Relaxed point defects in HoMgCd (P-62m)

Each is one defect in a periodic cell, named by the atoms that it adds and removes. Nearby atoms may have rearranged, and its site needn't be the most stable one. Unless it was free, the lattice is the bulk crystal's, which may come from another functional.

One Ho vacancy (Cd18Ho17Mg18), relaxed in r2SCAN:
53
Lattice="0 0 -9.4195 0 -12.7395 0 -11.0327 6.3698 0" pbc="T T T"
Cd -3.648 -10.626 -7.068
Mg -2.789 -7.896 -7.084
Mg -5.457 -6.37 -7.121
Mg -10.141 -4.829 -7.051
Mg -2.789 -4.844 -7.084
Cd -11.022 -2.115 -7.078
Cd -3.648 -2.114 -7.068
Mg -6.45 -1.522 -7.089
Mg -9.096 0 -7.052
Mg -1.727 0 -7.097
Mg -6.45 1.522 -7.089
Cd -11.022 2.115 -7.078
Mg -10.141 4.829 -7.051
Cd -7.342 -4.23 -7.035
Cd -7.342 4.23 -7.035
Ho -1.564 -10.019 -4.71
Ho -5.2 -9.052 -4.71
Cd -11.013 -6.37 -4.71
Ho -7.885 -6.37 -4.71
Cd -3.65 -6.37 -4.71
Ho -0.542 -6.37 -4.71
Ho -5.2 -3.687 -4.71
Ho -8.929 -2.706 -4.71
Ho -1.564 -2.72 -4.71
Cd -7.339 0 -4.71
Ho -4.207 0 -4.71
Ho -8.929 2.706 -4.71
Cd -3.648 -10.626 -2.351
Mg -10.141 -4.829 -2.369
Cd -7.342 -4.23 -2.385
Cd -3.648 -2.114 -2.351
Mg -9.096 0 -2.367
Cd -7.342 4.23 -2.385
Mg -10.141 4.829 -2.369
Mg -2.789 -7.896 -2.335
Mg -5.457 -6.37 -2.298
Mg -2.789 -4.844 -2.335
Cd -11.022 -2.115 -2.341
Mg -6.45 -1.522 -2.331
Mg -1.727 0 -2.322
Mg -6.45 1.522 -2.331
Cd -11.022 2.115 -2.341
Ho -1.522 -10.057 0
Ho -5.192 -9.11 0
Cd -10.856 -6.37 0
Cd -3.637 -6.37 0
Ho -0.509 -6.37 0
Ho -5.192 -3.63 0
Ho -8.921 -2.672 0
Ho -1.522 -2.683 0
Cd -7.349 0 0
Ho -4.237 0 0
Ho -8.921 2.672 0

One Mg vacancy (Cd18Ho18Mg17), relaxed in r2SCAN:
53
Lattice="0 0 -9.4195 0 -12.7395 0 -11.0327 6.3698 0" pbc="T T T"
Ho -1.563 -10.029 -9.417
Ho -5.244 -9.064 -9.413
Cd -10.994 -6.356 -9.41
Ho -7.862 -6.378 -9.379
Cd -3.693 -6.353 -9.417
Ho -5.23 -3.652 -9.409
Ho -1.57 -2.682 -9.418
Cd -7.377 -0.01 -9.411
Ho -4.251 -0.003 -9.417
Cd -7.343 -8.474 -7.065
Mg -2.815 -7.874 -7.065
Cd -5.552 -6.175 -7.065
Mg -10.055 -4.828 -7.065
Mg -2.849 -4.83 -7.065
Cd -0.021 -4.235 -7.065
Cd -11.02 -2.136 -7.065
Cd -3.721 -2.108 -7.065
Mg -6.562 -1.614 -7.065
Mg -9.136 -0.001 -7.065
Mg -1.761 -0.007 -7.065
Mg -6.493 1.532 -7.065
Cd -3.683 2.124 -7.065
Mg -10.14 4.86 -7.065
Ho -7.862 -6.378 -4.751
Ho -1.563 -10.029 -4.713
Ho -5.244 -9.064 -4.717
Cd -10.994 -6.356 -4.72
Cd -3.693 -6.353 -4.713
Ho -0.574 -6.362 -4.706
Ho -5.23 -3.652 -4.721
Ho -8.967 -2.683 -4.677
Ho -1.57 -2.682 -4.712
Cd -7.377 -0.01 -4.719
Ho -4.251 -0.003 -4.713
Ho -8.915 2.716 -4.707
Cd -7.346 -8.476 -2.355
Cd -0.029 -8.484 -2.355
Mg -2.822 -7.89 -2.355
Mg -5.445 -6.353 -2.355
Mg -10.144 -4.839 -2.355
Mg -2.812 -4.823 -2.355
Cd -7.354 -4.251 -2.355
Cd -0.011 -4.226 -2.355
Cd -3.69 -2.11 -2.355
Mg -6.493 -1.529 -2.355
Mg -9.136 0.009 -2.355
Mg -1.755 0.008 -2.355
Mg -6.486 1.527 -2.355
Cd -3.687 2.124 -2.355
Mg -10.135 4.859 -2.355
Ho -0.574 -6.362 -0.004
Ho -8.967 -2.683 -0.034
Ho -8.915 2.716 -0.003

One Cd vacancy (Cd17Ho18Mg18), relaxed in r2SCAN:
53
Lattice="0 0 -9.4195 0 -12.7395 0 -11.0327 6.3698 0" pbc="T T T"
Cd -0.007 -12.713 -9.407
Ho -5.232 -9.072 -9.415
Ho -7.915 -6.365 -9.415
Cd -3.651 -6.377 -9.407
Cd -7.374 -0.019 -9.407
Ho -8.918 2.698 -9.415
Cd -3.649 -10.581 -7.065
Mg -2.648 -7.889 -7.065
Mg -5.434 -6.353 -7.065
Mg -2.777 -4.848 -7.065
Mg -10.232 -4.719 -7.065
Cd -7.4 -4.24 -7.065
Cd -3.678 -2.123 -7.065
Mg -6.487 -1.541 -7.065
Mg -9.185 -0.132 -7.065
Mg -1.769 0.019 -7.065
Mg -6.462 1.513 -7.065
Cd -11.016 2.081 -7.065
Cd -7.355 4.247 -7.065
Mg -10.169 4.84 -7.065
Cd -0.007 -12.713 -4.722
Ho -1.6 -10.045 -4.675
Ho -5.232 -9.072 -4.714
Ho -7.915 -6.365 -4.714
Cd -3.651 -6.377 -4.722
Ho -0.544 -6.331 -4.675
Ho -5.236 -3.677 -4.709
Ho -8.889 -2.733 -4.675
Ho -1.553 -2.696 -4.709
Cd -7.374 -0.019 -4.722
Ho -4.244 0.003 -4.709
Ho -8.918 2.698 -4.714
Cd 0 -8.493 -2.355
Mg -2.792 -7.891 -2.355
Mg -5.426 -6.378 -2.355
Mg -10.158 -4.842 -2.355
Mg -2.789 -4.839 -2.355
Cd -7.344 -4.265 -2.355
Cd -3.678 -2.123 -2.355
Mg -6.474 -1.535 -2.355
Mg -9.116 -0.007 -2.355
Mg -1.77 0.004 -2.355
Mg -6.488 1.518 -2.355
Cd -11.022 2.142 -2.355
Cd -3.7 2.123 -2.355
Cd -7.355 4.247 -2.355
Mg -10.151 4.86 -2.355
Ho -1.6 -10.045 -0.035
Ho -0.544 -6.331 -0.035
Ho -5.236 -3.677 -0.001
Ho -8.889 -2.733 -0.035
Ho -1.553 -2.696 -0.001
Ho -4.244 0.003 -0.001
